Relaxed crystal structures

BiCoF8 (Cmmm), relaxed in r2SCAN+U:
{"group": "Cmmm", "cell": {"a": 8.028, "b": 5.821, "c": 5.781}, "sites": [["Co", "2a", 0, 0, 0], ["Bi", "2c", 0.5, 0, 0.5], ["F", "8n", 0, 0.2524, 0.2511], ["F", "4g", 0.2163, 0, 0], ["F", "4h", 0.2556, 0, 0.5]]}

PbCoF8 (Cmmm), relaxed in r2SCAN+U:
{"group": "Cmmm", "cell": {"a": 8.048, "b": 5.681, "c": 5.806}, "sites": [["Co", "2a", 0, 0, 0], ["Pb", "2c", 0.5, 0, 0.5], ["F", "8n", 0, 0.2414, 0.2306], ["F", "4g", 0.209, 0, 0], ["F", "4h", 0.2556, 0, 0.5]]}

PbCoF6 (C2/m), relaxed in r2SCAN+U:
{"group": "C2/m", "cell": {"a": 9.364, "b": 5.794, "c": 5.442, "beta": 124.29}, "sites": [["Pb", "2a", 0, 0, 0], ["Co", "2d", 0, 0.5, 0.5], ["F", "4i", 0.2553, 0, 0.1252], ["F", "8j", 0.0624, 0.252, 0.3172]]}
